Relaxed point defects in MgSi2B12 (Pnma)

Each is one defect in a periodic cell, named by the atoms that it adds and removes. Nearby atoms may have rearranged, and its site needn't be the most stable one. Unless it was free, the lattice is the bulk crystal's, which may come from another functional.

Mg in place of one Si atom (B96Mg9Si15, charge +1, atomic moments summing to 0.6 μB), loosely relaxed in r2SCAN:
120
Lattice="0 6.1125 -8.3769 0 -6.1125 -8.3769 -11.0027 0 0" pbc="T T T"
B -7.539 -0.101 -16.534
B -1.816 0.087 -16.487
B -3.104 0.55 -15.358
B -8.731 -0.526 -15.346
Mg -4.908 1.525 -14.118
B -3.198 -0.559 -13.97
B -8.656 0.578 -13.938
B -1.684 -1.53 -13.818
Si -6.391 -1.512 -13.666
B -7.161 1.528 -13.726
Si -0.918 1.528 -13.421
B -4.427 -1.519 -13.053
B -9.904 1.528 -12.997
B -1.898 -0.1 -12.829
B -7.377 0.091 -12.801
B -9.104 -3.156 -12.313
B -3.631 -2.955 -12.293
B -3.638 -0.085 -12.308
B -9.109 0.103 -12.29
B -9.11 2.954 -12.29
B -3.638 3.142 -12.309
B -1.109 -1.524 -12.114
B -6.585 1.528 -12.026
Si -10.086 -1.525 -11.72
Si -4.597 1.529 -11.506
B -3.869 -1.525 -11.28
B -9.324 1.528 -11.297
B -7.801 -3.615 -11.183
B -2.33 -2.493 -11.181
Mg -6.25 -1.379 -11.229
B -2.344 -0.547 -11.183
B -2.343 3.606 -11.185
B -7.81 0.568 -11.132
B -7.812 2.49 -11.131
B -2.263 -3.602 -9.784
B -7.878 -2.501 -9.79
B -7.859 -0.565 -9.756
B -2.293 0.564 -9.78
B -2.292 2.491 -9.779
B -7.86 3.62 -9.757
B -9.413 -1.511 -9.673
Mg -0.802 -1.49 -9.711
B -3.82 1.528 -9.653
Mg -0.802 4.542 -9.71
B -9.414 4.568 -9.672
B -3.764 -4.584 -9.606
Si -10.136 -4.585 -9.508
Si -10.098 1.528 -9.469
Si -4.553 -1.541 -9.233
Si -4.553 4.597 -9.232
Mg -6.172 -4.583 -9.059
B -1.055 -4.584 -8.877
B -1.068 1.529 -8.854
B -6.605 -1.576 -8.823
B -6.605 4.632 -8.823
B -9.198 -2.962 -8.665
B -3.549 -3.155 -8.625
B -9.127 -0.11 -8.627
B -3.604 0.109 -8.64
B -3.604 2.948 -8.639
B -9.127 3.167 -8.628
B -7.54 -2.956 -8.158
B -1.815 -3.142 -8.109
B -7.393 -0.135 -8.105
B -1.867 0.093 -8.104
B -1.868 2.965 -8.102
B -7.393 3.191 -8.106
B -4.257 -4.584 -7.898
B -9.952 -1.522 -7.884
B -4.397 1.528 -7.932
B -9.952 4.58 -7.883
Si -6.429 1.528 -7.531
Si -0.894 -1.518 -7.269
Si -0.894 4.577 -7.269
B -1.578 -4.584 -7.09
B -7.182 -1.593 -7.117
B -1.629 1.529 -7.083
B -7.181 4.649 -7.117
Mg -10.213 -4.582 -7.04
B -3.103 -3.603 -6.98
B -8.732 -2.528 -6.971
B -8.703 -0.585 -6.964
B -3.162 0.558 -6.991
Mg -10.237 1.531 -7.024
B -3.161 2.501 -6.989
B -8.704 3.643 -6.965
B -8.657 -3.636 -5.56
B -3.197 -2.498 -5.594
B -3.21 -0.562 -5.589
B -8.646 0.547 -5.579
B -8.646 2.508 -5.577
B -3.209 3.618 -5.591
B -7.115 1.528 -5.483
Mg -4.713 1.525 -5.543
B -1.684 -1.526 -5.441
Si -6.391 -1.545 -5.289
Si -0.929 1.528 -5.043
B -4.427 -1.536 -4.676
B -9.891 1.528 -4.652
B -1.898 -2.956 -4.453
B -7.349 0.083 -4.463
B -7.348 2.973 -4.462
B -7.377 -3.147 -4.424
B -1.897 -0.104 -4.447
B -1.898 3.161 -4.448
B -3.631 -0.101 -3.916
B -9.104 0.1 -3.937
B -1.109 -1.532 -3.737
B -6.558 1.528 -3.704
Si -10.086 -1.531 -3.343
Si -4.563 1.529 -3.106
Mg -6.251 -1.672 -2.852
B -3.869 -1.531 -2.903
B -9.323 1.528 -2.949
B -2.33 -0.56 -2.802
B -7.8 0.56 -2.808
B -7.877 -0.557 -1.411
B -2.265 0.546 -1.409
B -9.198 -0.094 -0.287
B -3.55 0.1 -0.249

Mg in place of one Si atom (B96Mg9Si15, charge -1, atomic moments summing to 0.6 μB), loosely relaxed in r2SCAN:
120
Lattice="0 6.1125 -8.3769 0 -6.1125 -8.3769 -11.0027 0 0" pbc="T T T"
B -7.406 -0.078 -16.514
B -1.876 0.101 -16.466
B -8.702 -0.531 -15.366
B -3.166 0.57 -15.34
B -8.647 0.589 -13.985
B -3.207 -0.546 -13.929
B -7.119 1.549 -13.868
Mg -4.718 1.531 -13.875
B -1.676 -1.52 -13.835
Si -6.397 -1.499 -13.665
Si -0.935 1.548 -13.426
B -9.882 1.583 -13.087
B -4.431 -1.501 -13.006
B -1.889 -0.096 -12.793
B -7.384 0.123 -12.837
B -9.098 3.019 -12.373
B -9.096 -3.138 -12.341
B -3.642 -2.949 -12.263
B -3.625 -0.071 -12.252
B -9.123 0.179 -12.331
B -3.63 3.158 -12.252
B -1.115 -1.525 -12.082
B -6.59 1.556 -12.086
Si -10.071 -1.493 -11.782
Si -4.622 1.546 -11.431
B -9.402 1.642 -11.371
B -7.792 -3.581 -11.191
B -3.868 -1.507 -11.235
Mg -6.271 -1.428 -11.226
B -7.847 0.637 -11.165
B -7.829 2.527 -11.188
B -2.354 -2.484 -11.149
B -2.318 -0.545 -11.113
B -2.33 3.643 -11.113
Mg -10.686 0.524 -9.99
Mg -0.087 3.077 -10.034
B -2.356 -3.652 -9.754
B -7.834 -2.473 -9.791
Mg -0.499 -2.36 -9.758
B -7.849 -0.491 -9.752
B -7.825 3.641 -9.784
B -2.338 0.582 -9.718
B -2.379 2.498 -9.715
B -9.359 4.613 -9.7
B -3.843 -4.59 -9.603
B -9.344 -1.474 -9.646
B -3.871 1.533 -9.589
Si -10.101 -4.619 -9.499
Si -4.577 -1.52 -9.211
Si -4.576 4.606 -9.213
B -1.1 -4.592 -8.843
B -6.602 -1.513 -8.848
B -1.19 1.567 -8.752
B -6.594 4.622 -8.845
B -9.137 -2.954 -8.671
B -3.631 -3.156 -8.611
B -9.083 -0.084 -8.568
B -3.637 0.108 -8.593
B -3.665 2.967 -8.592
B -9.059 3.241 -8.638
B -1.904 -3.144 -8.072
B -7.392 -2.94 -8.147
B -7.389 -0.099 -8.102
B -1.913 0.116 -8.058
B -1.942 2.989 -8.059
B -7.379 3.197 -8.126
B -4.406 -4.579 -7.899
B -9.921 -1.522 -7.876
B -4.435 1.536 -7.883
B -9.947 4.607 -7.911
Si -6.427 -4.572 -7.527
Si -6.444 1.546 -7.511
Mg -10.235 1.57 -7.419
Si -0.927 4.605 -7.374
Si -0.922 -1.491 -7.311
B -1.654 -4.572 -7.06
B -7.162 -1.534 -7.13
B -7.169 4.626 -7.133
Mg -10.259 -4.584 -7.04
B -3.182 -3.594 -6.959
B -8.689 -2.501 -6.996
B -8.689 -0.581 -6.95
B -1.696 1.552 -7.036
B -8.699 3.667 -6.982
B -3.201 0.563 -6.942
B -3.216 2.522 -6.942
B -8.638 -3.599 -5.625
B -3.22 -2.483 -5.553
B -8.673 0.58 -5.607
B -8.675 2.517 -5.619
B -3.232 3.638 -5.555
B -3.219 -0.557 -5.546
Mg -4.743 1.504 -5.492
B -7.136 1.553 -5.496
B -1.686 -1.525 -5.425
Si -6.385 -1.511 -5.29
Si -0.928 1.539 -5.07
B -9.906 1.56 -4.694
B -4.427 -1.518 -4.631
B -7.365 -3.118 -4.481
B -7.367 0.12 -4.48
B -7.366 2.992 -4.484
B -1.904 -2.939 -4.414
B -1.889 -0.095 -4.414
B -1.909 3.167 -4.438
B -9.103 0.157 -3.957
B -3.622 -0.083 -3.877
B -1.103 -1.518 -3.683
B -6.572 1.557 -3.72
Si -10.072 -1.454 -3.367
Si -4.61 1.541 -3.066
B -9.317 1.565 -2.965
Mg -6.258 -1.523 -2.859
B -3.861 -1.511 -2.858
B -7.791 0.595 -2.812
B -2.314 -0.549 -2.738
B -7.83 -0.528 -1.41
B -2.308 0.554 -1.383
B -9.139 -0.088 -0.283
B -3.602 0.11 -0.233

Mg in place of one B atom (B95Mg9Si16, charge +1), loosely relaxed in r2SCAN:
120
Lattice="0 6.1125 -8.3769 0 -6.1125 -8.3769 -11.0027 0 0" pbc="T T T"
B -7.483 -0.107 -16.476
B -1.874 0.106 -16.491
B -8.808 -0.715 -15.499
B -3.151 0.568 -15.357
B -3.187 -0.547 -13.967
Mg -10.275 -0.992 -13.875
Mg -4.743 1.547 -13.889
B -1.683 -1.535 -13.814
B -7.179 1.561 -13.815
Si -6.412 -1.486 -13.677
Si -0.892 1.557 -13.462
B -4.418 -1.518 -13.071
B -9.845 1.648 -13.062
B -1.866 -0.088 -12.83
B -7.314 0.102 -12.777
B -9.101 -3.148 -12.313
B -3.632 -2.958 -12.297
B -3.62 -0.078 -12.298
B -8.975 0.124 -12.302
B -9.053 3.013 -12.281
B -3.629 3.153 -12.287
B -1.085 -1.528 -12.09
B -6.542 1.54 -12.056
Si -10.018 -1.532 -11.551
Si -4.585 1.544 -11.456
B -9.296 1.523 -11.363
B -3.861 -1.516 -11.281
B -7.789 -3.596 -11.166
B -2.339 -2.503 -11.174
Mg -6.26 -1.457 -11.224
B -2.326 -0.54 -11.179
B -7.759 2.513 -11.158
B -2.339 3.618 -11.171
B -7.738 0.589 -11.134
B -2.303 -3.617 -9.765
B -7.83 -2.494 -9.755
B -2.287 0.562 -9.773
B -2.292 2.497 -9.776
B -7.838 3.618 -9.778
Mg -0.769 4.641 -9.773
Mg -0.845 -1.535 -9.655
B -7.825 -0.53 -9.746
B -9.39 4.552 -9.744
B -3.832 -4.579 -9.623
B -9.354 -1.519 -9.613
B -3.81 1.522 -9.628
Si -10.133 -4.575 -9.473
Si -10.115 1.5 -9.53
Si -4.566 -1.527 -9.227
Si -4.579 4.588 -9.217
B -1.072 -4.577 -8.856
B -1.065 1.525 -8.865
B -6.598 -1.516 -8.828
B -6.625 4.602 -8.821
B -9.146 3.094 -8.733
B -3.614 -3.162 -8.62
B -9.128 -2.958 -8.626
B -9.131 -0.077 -8.65
B -3.597 0.1 -8.633
B -3.613 2.945 -8.635
B -1.864 -3.148 -8.093
B -7.399 -2.932 -8.102
B -7.387 -0.086 -8.113
B -1.859 0.089 -8.096
B -1.888 2.941 -8.115
B -7.402 3.153 -8.141
B -9.992 4.492 -8.024
B -4.41 -4.594 -7.903
B -9.931 -1.509 -7.878
B -4.394 1.522 -7.919
Si -6.498 -4.583 -7.462
Si -6.424 1.54 -7.529
Si -0.981 4.553 -7.361
Si -0.89 -1.53 -7.251
B -1.59 -4.582 -7.092
B -7.171 -1.5 -7.123
Mg -10.236 1.455 -7.073
B -1.624 1.525 -7.084
B -7.246 4.576 -7.124
Mg -9.901 -4.629 -6.991
B -3.157 -3.616 -6.974
B -8.701 -0.532 -6.982
B -3.158 0.551 -6.986
B -3.161 2.49 -6.985
B -8.75 3.568 -7.048
B -8.698 -2.425 -6.946
B -3.204 -2.496 -5.581
B -3.208 -0.561 -5.583
B -8.659 0.575 -5.583
B -8.68 2.501 -5.591
B -3.197 3.609 -5.591
B -8.653 -3.484 -5.539
Mg -4.722 1.506 -5.519
B -7.122 1.554 -5.487
B -1.685 -1.521 -5.433
Si -6.382 -1.519 -5.294
Si -0.926 1.522 -5.047
B -4.426 -1.521 -4.667
B -9.903 1.534 -4.646
B -7.367 0.112 -4.464
B -7.373 2.99 -4.467
B -7.366 -3.105 -4.444
B -1.897 -2.945 -4.44
B -1.905 -0.097 -4.442
B -1.89 3.152 -4.441
B -3.64 -0.085 -3.912
B -9.096 0.122 -3.939
B -1.106 -1.519 -3.736
B -6.569 1.552 -3.715
Si -10.07 -1.509 -3.352
Si -4.606 1.542 -3.09
Mg -6.276 -1.53 -2.855
B -3.877 -1.523 -2.892
B -9.324 1.543 -2.93
B -2.352 -0.542 -2.797
B -7.792 0.58 -2.795
B -7.858 -0.547 -1.402
B -2.305 0.573 -1.399
B -9.195 -0.131 -0.333
B -3.611 0.109 -0.251

Mg in place of one B atom (B95Mg9Si16, charge +3), loosely relaxed in r2SCAN:
120
Lattice="0 6.1125 -8.3769 0 -6.1125 -8.3769 -11.0027 0 0" pbc="T T T"
B -7.379 -0.097 -16.512
B -1.85 0.066 -16.532
B -8.681 -0.563 -15.372
B -3.146 0.532 -15.398
B -3.207 -0.571 -13.983
B -8.605 0.615 -14.043
B -7.062 1.528 -13.863
Mg -4.752 1.522 -13.923
B -1.675 -1.543 -13.844
Si -6.421 -1.514 -13.679
Si -1.385 1.529 -13.729
B -4.44 -1.513 -13.055
B -1.91 -0.143 -12.83
B -7.413 0.118 -12.849
B -9.069 -3.141 -12.34
B -3.637 -2.959 -12.306
B -3.647 -0.089 -12.299
B -9.119 0.266 -12.306
B -9.114 2.8 -12.299
B -3.645 3.143 -12.299
B -1.088 -1.541 -12.133
B -6.556 1.528 -12.09
Si -10.061 -1.468 -11.754
Si -4.605 1.529 -11.459
B -3.875 -1.523 -11.281
Mg -0.596 1.513 -11.342
B -7.776 -3.616 -11.18
B -2.333 -2.491 -11.197
Mg -6.288 -1.522 -11.246
B -2.332 -0.561 -11.177
B -9.231 1.532 -11.169
B -2.329 3.617 -11.18
B -7.744 0.57 -11.14
B -7.741 2.49 -11.138
B -2.278 -3.615 -9.813
B -7.821 -2.508 -9.784
B -7.81 -0.569 -9.771
B -2.27 0.554 -9.763
B -2.268 2.5 -9.762
B -7.807 3.623 -9.772
B -3.795 -4.586 -9.654
Mg -0.71 -1.684 -9.723
B -9.345 -1.51 -9.692
B -9.345 4.567 -9.692
Mg -0.711 4.725 -9.724
B -3.797 1.528 -9.639
Si -10.073 -4.584 -9.512
Si -9.979 1.528 -9.359
Si -4.56 -1.525 -9.242
Si -4.562 4.578 -9.245
B -1.04 -4.586 -8.932
B -6.583 -1.54 -8.844
B -1.023 1.527 -8.84
B -6.582 4.596 -8.844
B -3.586 -3.155 -8.676
B -9.124 -2.958 -8.679
B -9.093 -0.117 -8.629
B -3.581 0.099 -8.644
B -3.58 2.956 -8.643
B -9.092 3.174 -8.63
B -1.85 -3.125 -8.154
B -7.382 -2.959 -8.136
B -7.367 -0.111 -8.127
B -1.832 0.085 -8.106
B -1.831 2.97 -8.105
B -7.366 3.168 -8.128
B -4.374 -4.585 -7.941
B -9.908 -1.533 -7.899
B -4.373 1.528 -7.937
B -9.906 4.591 -7.899
Si -6.402 -4.583 -7.54
Si -6.408 1.528 -7.542
B -1.609 -4.586 -7.257
Si -0.864 -1.519 -7.283
Si -0.863 4.576 -7.282
Mg -10.145 -4.585 -7.06
B -7.16 -1.535 -7.142
B -1.605 1.527 -7.076
B -7.157 4.591 -7.143
B -3.145 -3.59 -7.019
B -8.685 -2.492 -6.997
B -8.676 -0.574 -6.979
B -3.138 0.554 -7
Mg -10.218 1.533 -6.964
B -3.137 2.503 -6.999
B -8.676 3.633 -6.981
B -8.607 -3.673 -5.663
B -3.204 -2.489 -5.608
B -3.207 -0.561 -5.603
B -8.629 0.552 -5.599
B -8.629 2.504 -5.597
B -3.207 3.615 -5.605
B -1.674 -1.515 -5.467
B -7.098 1.528 -5.496
Mg -4.718 1.525 -5.548
Si -6.422 -1.544 -5.3
Si -0.926 1.528 -5.025
B -4.439 -1.545 -4.68
B -9.882 1.529 -4.652
B -7.414 -3.175 -4.469
B -1.906 -2.914 -4.453
B -1.898 -0.103 -4.463
B -7.347 0.093 -4.473
B -7.346 2.963 -4.472
B -1.898 3.157 -4.464
B -9.071 0.088 -3.963
B -3.636 -0.1 -3.927
B -1.086 -1.515 -3.757
B -6.554 1.528 -3.722
Si -10.06 -1.584 -3.376
Si -4.604 1.528 -3.092
B -9.313 1.53 -2.964
Mg -6.286 -1.526 -2.869
B -3.873 -1.535 -2.904
B -2.331 -0.566 -2.819
B -7.776 0.562 -2.804
B -7.82 -0.549 -1.405
B -2.278 0.554 -1.438
B -9.122 -0.097 -0.301
B -3.585 0.095 -0.301

Mg in place of one B atom (B95Mg9Si16, charge -1), loosely relaxed in r2SCAN:
120
Lattice="0 6.1125 -8.3769 0 -6.1125 -8.3769 -11.0027 0 0" pbc="T T T"
B -7.461 -0.116 -16.509
B -1.868 0.111 -16.485
B -8.814 -0.683 -15.505
B -3.155 0.579 -15.358
B -3.196 -0.538 -13.965
Mg -10.204 -0.822 -13.857
Mg -4.776 1.58 -13.893
B -1.677 -1.521 -13.812
B -7.138 1.537 -13.824
Si -6.444 -1.477 -13.684
Si -0.88 1.577 -13.441
B -4.434 -1.51 -13.07
B -9.855 1.557 -13.005
B -1.874 -0.075 -12.827
B -7.391 0.12 -12.84
B -9.105 -3.137 -12.302
B -3.64 -2.951 -12.299
B -3.626 -0.073 -12.295
B -9.075 0.149 -12.255
B -9.088 2.973 -12.295
B -3.639 3.158 -12.281
B -1.091 -1.523 -12.086
B -6.553 1.521 -12.083
Si -10.03 -1.517 -11.532
Si -4.604 1.539 -11.451
B -3.871 -1.512 -11.283
Mg -6.294 -1.368 -11.25
B -9.324 1.543 -11.318
B -7.787 -3.593 -11.169
B -2.346 -2.497 -11.177
B -2.331 -0.539 -11.177
B -7.784 0.558 -11.162
B -7.769 2.49 -11.167
B -2.338 3.623 -11.17
B -2.297 -3.616 -9.768
B -7.828 -2.498 -9.752
B -2.283 0.563 -9.766
B -2.285 2.499 -9.77
B -7.836 3.58 -9.794
B -9.371 4.527 -9.768
Mg -0.732 4.663 -9.782
Mg -0.83 -1.552 -9.666
B -7.843 -0.545 -9.747
B -3.821 -4.577 -9.63
B -9.366 -1.542 -9.596
B -3.805 1.525 -9.629
Si -10.122 -4.584 -9.468
Si -10.106 1.501 -9.504
Si -4.575 -1.524 -9.235
Si -4.582 4.591 -9.227
B -1.064 -4.574 -8.854
B -1.061 1.527 -8.851
B -6.604 -1.521 -8.825
B -6.627 4.582 -8.844
B -9.139 3.09 -8.723
B -3.609 -3.159 -8.628
B -9.119 -2.972 -8.608
B -9.139 -0.089 -8.638
B -3.597 0.103 -8.631
B -3.607 2.95 -8.634
B -1.863 -3.148 -8.092
B -7.39 -2.944 -8.097
B -7.393 -0.097 -8.112
B -1.856 0.09 -8.09
B -1.882 2.949 -8.107
B -7.405 3.147 -8.148
B -9.964 4.496 -8.052
B -4.416 -4.586 -7.922
B -9.925 -1.528 -7.864
B -4.395 1.527 -7.918
Si -6.474 -4.599 -7.47
Si -6.434 1.536 -7.533
Si -0.949 4.56 -7.353
Si -0.886 -1.534 -7.245
B -1.589 -4.577 -7.079
B -7.173 -1.512 -7.115
Mg -10.217 1.498 -7.064
B -1.624 1.528 -7.078
B -8.744 3.592 -7.058
B -7.241 4.579 -7.147
Mg -9.739 -4.706 -6.953
B -3.163 -3.616 -6.979
B -8.703 -0.54 -6.974
B -3.161 0.558 -6.981
B -3.161 2.497 -6.982
B -8.691 -2.451 -6.925
B -3.217 -2.491 -5.579
B -3.215 -0.554 -5.578
B -8.661 0.578 -5.579
B -8.678 2.517 -5.588
B -3.202 3.623 -5.59
B -8.633 -3.535 -5.521
Mg -4.743 1.526 -5.521
B -7.135 1.557 -5.49
B -1.697 -1.521 -5.433
Si -6.399 -1.512 -5.279
Si -0.927 1.53 -5.039
B -4.437 -1.511 -4.662
B -9.896 1.543 -4.642
B -7.338 -3.133 -4.455
B -7.359 0.114 -4.475
B -7.363 2.995 -4.472
B -1.91 -2.946 -4.443
B -1.905 -0.094 -4.442
B -1.896 3.163 -4.442
B -3.641 -0.078 -3.91
B -9.102 0.125 -3.935
B -1.106 -1.521 -3.74
B -6.575 1.553 -3.719
Si -10.058 -1.525 -3.377
Si -4.612 1.544 -3.088
Mg -6.283 -1.621 -2.862
B -3.876 -1.516 -2.889
B -9.314 1.546 -2.927
B -2.347 -0.541 -2.797
B -7.787 0.569 -2.808
B -7.843 -0.57 -1.429
B -2.297 0.576 -1.398
B -9.175 -0.16 -0.369
B -3.606 0.113 -0.255

Si in place of one Mg atom (B96Mg7Si17, charge +2), loosely relaxed in r2SCAN:
120
Lattice="0 6.1125 -8.3769 0 -6.1125 -8.3769 -11.0027 0 0" pbc="T T T"
B -7.409 -0.109 -16.484
B -1.847 0.082 -16.509
B -8.734 -0.595 -15.371
B -3.136 0.542 -15.372
B -3.201 -0.564 -13.978
B -8.685 0.568 -13.97
B -7.122 1.527 -13.877
Mg -4.698 1.526 -13.908
B -1.682 -1.54 -13.83
Si -6.396 -1.535 -13.672
Si -0.891 1.534 -13.393
B -4.43 -1.522 -13.059
B -9.896 1.526 -12.993
B -1.891 -0.12 -12.851
B -7.358 0.085 -12.859
B -9.103 -3.165 -12.287
B -3.639 -2.96 -12.3
B -3.635 -0.082 -12.309
B -9.112 0.094 -12.315
B -9.111 2.959 -12.311
B -3.636 3.138 -12.311
B -1.107 -1.532 -12.12
B -6.57 1.526 -12.113
Si -10.085 -1.534 -11.713
Si -4.604 1.528 -11.471
B -3.874 -1.519 -11.285
B -9.303 1.527 -11.299
B -7.782 -3.616 -11.152
B -2.342 -2.492 -11.189
Mg -6.263 -1.564 -11.229
B -2.34 -0.541 -11.19
B -7.792 0.547 -11.19
B -7.793 2.506 -11.187
B -2.34 3.6 -11.192
B -2.292 -3.609 -9.801
B -7.846 -2.508 -9.763
B -7.85 -0.569 -9.777
B -2.296 0.566 -9.784
B -2.294 2.489 -9.783
B -7.849 3.617 -9.777
B -9.395 -1.525 -9.675
Mg -0.804 -1.483 -9.718
Mg -0.8 4.533 -9.72
B -9.391 4.576 -9.676
B -3.807 -4.586 -9.639
B -3.82 1.529 -9.636
Si -10.114 1.526 -9.486
Si -10.137 -4.593 -9.389
Si -4.565 -1.528 -9.225
Si -4.571 4.584 -9.233
B -1.082 -4.586 -8.899
B -1.07 1.528 -8.866
B -6.613 -1.533 -8.828
B -6.613 4.585 -8.827
B -9.144 -0.086 -8.657
B -9.144 3.139 -8.658
B -3.584 -3.161 -8.645
B -9.147 -2.941 -8.624
B -3.603 0.106 -8.639
B -3.603 2.952 -8.64
B -1.846 -3.138 -8.132
B -7.408 -2.951 -8.108
B -7.409 -0.099 -8.122
B -1.866 0.095 -8.109
B -1.866 2.964 -8.109
B -7.408 3.152 -8.122
B -4.371 -4.587 -7.924
B -9.948 -1.499 -7.898
B -4.395 1.528 -7.924
B -9.946 4.555 -7.899
Si -6.426 -4.586 -7.531
Si -6.429 1.527 -7.514
Si -0.899 -1.522 -7.28
Si -0.895 4.579 -7.275
B -1.569 -4.586 -7.185
B -7.186 -1.515 -7.117
B -1.624 1.53 -7.088
B -7.187 4.569 -7.117
B -3.132 -3.598 -6.992
B -8.734 -2.461 -6.996
B -8.717 -0.541 -6.974
B -3.159 0.557 -6.993
Mg -10.239 1.535 -7.033
B -3.158 2.503 -6.992
B -8.718 3.598 -6.976
Si -10.057 -4.55 -6.949
B -8.682 -3.63 -5.584
B -3.2 -2.494 -5.603
B -3.211 -0.561 -5.596
B -8.668 0.559 -5.567
B -8.668 2.493 -5.565
B -3.211 3.615 -5.597
B -1.682 -1.517 -5.453
B -7.127 1.526 -5.464
Mg -4.71 1.524 -5.527
Si -6.394 -1.523 -5.297
Si -0.934 1.528 -5.036
B -4.429 -1.534 -4.683
B -9.903 1.526 -4.624
B -7.357 -3.142 -4.48
B -1.891 -2.937 -4.473
B -1.904 -0.102 -4.453
B -7.365 0.09 -4.451
B -7.366 2.964 -4.45
B -1.905 3.157 -4.453
B -3.639 -0.096 -3.923
B -9.104 0.105 -3.911
B -1.108 -1.525 -3.743
B -6.563 1.527 -3.7
Si -10.087 -1.523 -3.334
Si -4.601 1.527 -3.088
B -3.874 -1.538 -2.909
B -9.279 1.527 -2.92
Mg -6.261 -1.491 -2.848
B -2.343 -0.562 -2.811
B -7.781 0.556 -2.777
B -7.845 -0.556 -1.385
B -2.292 0.55 -1.426
B -9.147 -0.121 -0.25
B -3.585 0.101 -0.27

Si in place of one Mg atom (B96Mg7Si17, charge -2), loosely relaxed in r2SCAN:
120
Lattice="0 6.1125 -8.3769 0 -6.1125 -8.3769 -11.0027 0 0" pbc="T T T"
B -7.381 -0.126 -16.511
B -1.877 0.12 -16.47
B -8.661 -0.613 -15.383
B -3.184 0.559 -15.357
Si -10.563 1.07 -15.14
B -3.214 -0.555 -13.951
B -8.657 0.517 -13.996
B -7.138 1.536 -13.89
Mg -4.751 1.52 -13.91
B -1.688 -1.519 -13.811
Si -6.392 -1.535 -13.688
Si -0.964 1.521 -13.385
B -9.885 1.518 -13.056
B -4.434 -1.526 -13.035
B -7.358 0.085 -12.872
B -1.913 -0.106 -12.793
B -9.1 -3.171 -12.31
B -3.639 -2.964 -12.287
B -3.642 -0.094 -12.274
B -9.091 0.093 -12.33
B -9.089 2.946 -12.346
B -3.636 3.156 -12.285
B -1.107 -1.527 -12.1
B -6.563 1.526 -12.099
Si -10.064 -1.531 -11.722
Si -4.603 1.533 -11.457
B -3.881 -1.533 -11.264
B -9.324 1.519 -11.35
B -7.797 -3.622 -11.174
B -2.343 -2.5 -11.169
Mg -6.289 -1.514 -11.243
B -2.344 -0.562 -11.154
B -7.774 0.558 -11.197
B -7.777 2.49 -11.206
B -2.336 3.623 -11.164
B -2.308 -3.619 -9.77
B -7.835 -2.486 -9.784
B -7.825 -0.535 -9.786
B -2.281 0.555 -9.762
B -2.276 2.507 -9.761
B -7.807 3.575 -9.797
Mg -0.743 -1.62 -9.704
B -9.354 -1.52 -9.688
B -9.344 4.551 -9.695
Mg -0.755 4.612 -9.673
B -3.851 -4.574 -9.62
B -3.799 1.534 -9.623
Si -10.096 1.523 -9.506
Si -10.078 -4.584 -9.309
Si -4.573 -1.516 -9.237
Si -4.558 4.583 -9.241
B -1.084 -4.562 -8.861
B -1.058 1.536 -8.854
B -6.58 4.56 -8.866
B -6.599 -1.518 -8.85
B -9.121 -2.95 -8.664
B -9.131 -0.089 -8.672
B -9.108 3.123 -8.688
B -3.622 -3.151 -8.64
B -3.59 0.108 -8.629
B -3.583 2.96 -8.631
B -7.364 3.136 -8.151
B -1.89 -3.132 -8.095
B -7.404 -2.942 -8.133
B -7.382 -0.095 -8.141
B -1.842 0.092 -8.095
B -1.833 3 -8.094
B -4.421 -4.578 -7.925
B -9.915 -1.531 -7.916
B -4.374 1.536 -7.918
B -9.888 4.553 -7.936
Si -6.446 -4.584 -7.541
Si -6.41 1.521 -7.536
Si -0.877 -1.54 -7.266
B -7.173 -1.512 -7.15
B -7.14 4.552 -7.16
Si -0.814 4.703 -7.226
B -1.666 -4.545 -7.076
Mg -10.205 1.538 -7.062
B -1.609 1.544 -7.087
B -3.192 -3.589 -6.984
B -8.696 -2.476 -6.996
B -8.694 -0.555 -7.001
B -3.142 0.567 -6.982
B -3.137 2.518 -6.986
B -8.679 3.6 -7.007
B -8.702 -3.607 -5.655
B -3.213 -2.485 -5.576
B -3.2 -0.552 -5.575
B -8.654 0.555 -5.591
B -8.648 2.491 -5.59
B -3.205 3.622 -5.576
B -7.118 1.523 -5.488
Mg -4.712 1.543 -5.524
B -1.682 -1.526 -5.435
Si -6.396 -1.529 -5.308
Si -0.917 1.534 -5.047
B -4.43 -1.519 -4.661
B -9.886 1.526 -4.644
B -7.351 -3.156 -4.489
B -7.364 0.086 -4.472
B -7.361 2.961 -4.47
B -1.902 -2.939 -4.431
B -1.888 -0.098 -4.439
B -1.896 3.164 -4.445
B -3.631 -0.083 -3.906
B -9.102 0.107 -3.933
B -1.099 -1.521 -3.721
B -6.57 1.524 -3.717
Si -10.059 -1.538 -3.343
Si -4.611 1.53 -3.082
Mg -6.274 -1.562 -2.873
B -3.869 -1.519 -2.891
B -9.335 1.523 -2.9
B -2.335 -0.545 -2.785
B -7.793 0.557 -2.801
B -7.82 -0.584 -1.414
B -2.309 0.577 -1.39
B -9.101 -0.126 -0.301
B -3.617 0.116 -0.261
